Relaxed structures from a DFT study of N on O's site in amorphous In-Ga-Zn oxide (In:Ga:Zn = 3:1:2)

They can include metastable forms and reference structures, such as a clean host or a free molecule. Learned potentials proposed many of the starting structures, and made any amorphous part.

A periodic cell (Ga12In36NO95Zn24, charge -1), relaxed in HSE06:
168
Lattice="12.8884 0 0 0 12.8884 0 0 0 12.8884" pbc="T T T"
In 10.522 2.135 0.063
In 9.22 5.309 0.131
O 3.359 5.823 0.062
In 0.549 12.391 0.14
Zn 3.529 1.245 0.173
O 9.108 0.28 0.301
O 9.745 10.36 0.337
O 10.607 6.948 0.401
O 4.437 2.917 0.532
O 12.713 9.88 0.463
In 6.569 3.07 0.563
O 8.627 2.752 0.883
O 0.502 7.229 1.128
O 4.814 10.44 1.117
O 1.974 1.086 1.252
O 0.305 4.538 1.423
O 8.011 7.617 1.381
In 6.44 9.117 1.45
Zn 11.226 10.798 1.434
Ga 5.656 12.222 1.442
In 0.343 2.451 1.596
Zn 6.557 6.071 1.643
O 5.079 7.397 1.631
In 1.41 9.091 1.61
O 7.36 11.402 1.629
Ga 8.403 1.169 1.832
O 12.371 12.437 1.911
O 6.557 1.11 2.018
In 11.806 6.086 2.004
O 2.153 11.012 2.091
O 11.186 2.26 2.221
O 9.821 5.218 2.197
O 6.098 4.26 2.286
Zn 4.269 3.625 2.432
O 3.075 5.04 2.843
Zn 2.945 0.944 2.976
O 4.584 12.423 2.969
O 2.78 8.541 3.148
In 9.077 7.033 3.218
In 3.968 10.369 3.158
O 9.138 0.395 3.305
O 11.068 7.617 3.285
O 10.506 10.965 3.258
Zn 11.095 0.507 3.364
O 5.99 9.626 3.397
In 8.448 11.082 3.442
O 1.144 2.529 3.508
In 0.742 11.739 3.498
In 3.814 6.784 3.563
O 8.361 3.104 3.707
In 10.325 3.771 3.722
O 7.135 6.422 3.685
O 0.21 9.714 3.655
O 4.213 2.198 3.824
In 1.323 4.616 3.849
O 12.148 4.964 3.92
In 5.815 0.793 4.062
O 8.731 9.038 4.2
In 6.926 4.368 4.265
O 2.211 0.009 4.49
In 11.074 9.416 4.473
O 1.731 6.581 4.722
O 7.225 12.106 4.734
O 12.405 0.079 4.816
In 6.725 8.332 4.785
Zn 8.54 1.541 4.878
O 9.764 5.707 5.048
Zn 11.561 6.461 5.013
In 1.486 8.748 4.996
O 10.346 2.15 5.216
O 5.136 4.614 5.19
O 3.525 10.233 5.23
O 4.773 7.417 5.305
In 0.961 1.74 5.4
O 6.74 1.859 5.608
Zn 3.831 3.237 5.556
O 2.01 3.899 5.752
O 12.053 8.09 5.845
O 1.099 10.588 6.281
In 2.958 11.949 6.265
O 7.268 7.187 6.415
Ga 6.652 11.49 6.373
Zn 4.208 8.9 6.492
O 6.414 9.697 6.466
O 10.836 10.528 6.501
O 5.147 12.593 6.464
In 2.134 5.975 6.678
Zn 8.869 6.112 6.673
O 12.577 2.836 6.751
O 7.525 4.594 6.795
In 5.709 5.8 6.803
In 12.549 12.018 6.781
Ga 10.873 2.187 6.944
O 2.228 8.135 6.899
O 1.472 0.511 7.007
Ga 5.691 1.41 7.078
O 4.013 2.088 7.155
Zn 10.956 8.639 7.375
Zn 9.721 11.789 7.471
O 11.114 0.471 7.671
O 3.87 5.588 7.7
O 7.835 12.028 7.674
O 0.618 5.488 8.005
O 9.702 3.006 8.074
O 9.361 7.662 8.086
In 7.191 8.439 8.055
In 1.033 9.414 8.054
Ga 7.925 3.5 8.179
Ga 0.446 3.682 8.182
O 4.614 9.003 8.417
O 3.131 11.816 8.418
O 6.605 2.202 8.508
In 2.752 1.156 8.649
O 12.298 8.412 8.798
O 12.804 11.158 8.774
O 6.245 6.642 8.863
O 2.043 3.191 9.061
Zn 4.422 7.244 9.27
Ga 3.778 10.364 9.327
Zn 3.227 4.729 9.365
Zn 12.664 6.532 9.415
O 9.997 11.662 9.46
O 12.207 3.116 9.576
O 10.885 5.764 9.56
Zn 8.038 11.357 9.555
O 7.498 9.54 9.673
In 11.47 0.403 9.826
O 8.095 4.286 9.832
O 0.932 0.768 9.855
Ga 9.854 7.228 9.885
O 2.107 9.65 9.852
O 4.42 1.129 10.06
Ga 5.662 2.497 10.129
In 10.245 3.829 10.053
O 2.938 6.505 10.108
In 11.382 10.274 10.146
Zn 1.239 11.706 10.224
O 4.963 4.198 10.437
In 6.758 5.744 10.734
O 10.082 1.652 10.813
O 4.758 10.7 10.832
In 0.772 2.517 10.931
Zn 2.104 8.007 10.941
N 10.568 8.614 10.99
Zn 6.152 9.278 11.019
Zn 5.439 12.578 11.033
O 8.571 6.77 11.2
O 7.458 12.183 11.235
O 0.489 6.862 11.274
O 12.194 11.906 11.286
Zn 8.324 1.059 11.391
O 5.438 7.496 11.48
O 6.736 2.113 11.552
O 2.175 11.899 11.922
O 1.919 3.763 11.97
O 10.56 4.063 12.12
Zn 3.847 4.193 12.083
In 12.1 8.096 12.388
In 9.059 8.453 12.549
O 7.317 9.685 12.511
O 12.589 1.637 12.601
Zn 3.539 10.706 12.556
O 2.842 8.706 12.697
O 7.12 5.078 12.773
In 1.332 5.601 12.833
Ga 8.296 11.412 12.838
O 4.859 12.849 12.832
Ga 4.197 7.407 12.858
